Relaxed crystal structures

MgSi64 (P-43m), no spin, relaxed in r2SCAN:
{"group": "P-43m", "cell": {"a": 10.913}, "sites": [["Mg", "1a", 0, 0, 0], ["Si", "4e", 0.1325, 0.1325, 0.1325], ["Si", "4e", 0.6249, 0.6249, 0.6249], ["Si", "12i", 0.1261, 0.1261, 0.6241], ["Si", "12i", 0.6235, 0.6235, 0.1242], ["Si", "6f", 0.2542, 0, 0], ["Si", "6g", 0.2504, 0.5, 0.5], ["Si", "12h", 0.2499, 0.5, 0], ["Si", "4e", 0.256, 0.256, 0.256], ["Si", "4e", 0.7497, 0.7497, 0.7497]]}

Ge5Si11 (P1), relaxed in r2SCANh:
{"group": "P1", "cell": {"a": 6.734, "b": 10.286, "c": 10.284, "alpha": 81.79, "beta": 83.74, "gamma": 70.9}, "sites": [["Ge", "1a", 0, 0, 0], ["Ge", "1a", 0.0012, 0.2507, 0.2502], ["Ge", "1a", 0.0025, 0.8748, 0.3741], ["Ge", "1a", 0.3695, 0.6745, 0.7387], ["Ge", "1a", 0.3715, 0.4252, 0.4813], ["Ge", "1a", 0.372, 0.0439, 0.6135], ["Ge", "1a", 0.4949, 0.4348, 0.6922], ["Ge", "1a", 0.5026, 0.1852, 0.4356], ["Ge", "1a", 0.8724, 0.7317, 0.5511], ["Ge", "1a", 0.8785, 0.3564, 0.6739], ["Si", "1a", 0.0006, 0.6251, 0.1263], ["Si", "1a", 0.0003, 0.375, 0.8793], ["Si", "1a", 0.3714, 0.2932, 0.8653], ["Si", "1a", 0.3738, 0.547, 0.1102], ["Si", "1a", 0.3791, 0.1701, 0.2313], ["Si", "1a", 0.3798, 0.7965, 0.3584], ["Si", "1a", 0.3789, 0.9193, 0.9875], ["Si", "1a", 0.4968, 0.8106, 0.562], ["Si", "1a", 0.4995, 0.3132, 0.0636], ["Si", "1a", 0.4986, 0.0608, 0.8179], ["Si", "1a", 0.5017, 0.9369, 0.188], ["Si", "1a", 0.5018, 0.5653, 0.3094], ["Si", "1a", 0.5016, 0.6869, 0.9422], ["Si", "1a", 0.8709, 0.2366, 0.0467], ["Si", "1a", 0.8694, 0.9836, 0.7971], ["Si", "1a", 0.8729, 0.8577, 0.1715], ["Si", "1a", 0.8732, 0.4873, 0.2966], ["Si", "1a", 0.874, 0.608, 0.9259], ["Si", "1a", 0.878, 0.1089, 0.4239], ["Si", "1a", 0.9925, 0.7503, 0.7562], ["Si", "1a", 0.9961, 0.499, 0.4984], ["Si", "1a", 0.9958, 0.121, 0.6269]]}
